Relaxed point defects in AgInHg2S4 (I-42m)

Each is one defect in a periodic cell, named by the atoms that it adds and removes. Nearby atoms may have rearranged, and its site needn't be the most stable one. Unless it was free, the lattice is the bulk crystal's, which may come from another functional.

One Ag vacancy (Ag7Hg16In8S32), relaxed in r2SCAN+rVV10:
63
Lattice="-11.7586 0 0 0 -11.7586 0 17.638 17.638 11.5313" pbc="T T T"
In -8.839 -8.839 0.013
Ag -5.879 -5.879 0
Ag 0 -5.879 0
In -2.92 -2.92 0.013
Ag -5.879 0 0
S -1.403 -1.403 1.234
S 1.403 1.403 1.234
S -7.382 -7.382 1.402
S -1.492 -7.376 1.406
S -4.377 -4.377 1.402
S 1.492 -4.382 1.406
S -7.376 -1.492 1.406
S -4.382 1.492 1.406
Hg -0.071 -2.851 2.793
Hg -2.851 -0.071 2.793
Hg 2.851 0.071 2.793
Hg 0.071 2.851 2.793
Hg -2.921 -5.879 2.892
Hg 2.921 -5.88 2.892
Hg -5.879 -2.921 2.892
Hg -5.88 2.921 2.892
S 1.449 -1.449 4.345
S -1.449 1.449 4.345
S -1.422 -4.406 4.356
S 4.438 -4.438 4.373
S -4.406 -1.422 4.356
S 4.406 1.422 4.356
S -4.438 4.438 4.373
S 1.422 4.406 4.356
In 0 0 5.739
Ag 2.931 -2.931 5.761
In 5.879 0 5.766
Ag -2.931 2.931 5.761
Ag 2.948 2.948 5.771
In 0 5.879 5.766
In 5.879 5.879 5.793
Ag 8.811 8.811 5.771
S 1.441 1.441 7.158
S 7.301 1.473 7.175
S 4.43 4.43 7.186
S 10.286 4.458 7.175
S 1.473 7.301 7.175
S 7.328 7.328 7.186
S 4.458 10.286 7.175
S 10.318 10.318 7.158
Hg 11.758 2.958 8.639
Hg 11.759 8.801 8.639
Hg 2.958 11.758 8.639
Hg 8.801 11.759 8.639
Hg 5.95 3.028 8.738
Hg 8.73 5.809 8.738
Hg 3.028 5.95 8.738
Hg 5.809 8.73 8.738
S 13.256 4.387 10.125
S 10.262 7.371 10.125
S 7.371 10.262 10.125
S 13.261 10.256 10.129
S 4.387 13.256 10.125
S 10.256 13.261 10.129
S 7.282 4.476 10.298
S 4.476 7.282 10.298
In 14.718 8.799 11.519
In 8.799 14.718 11.519
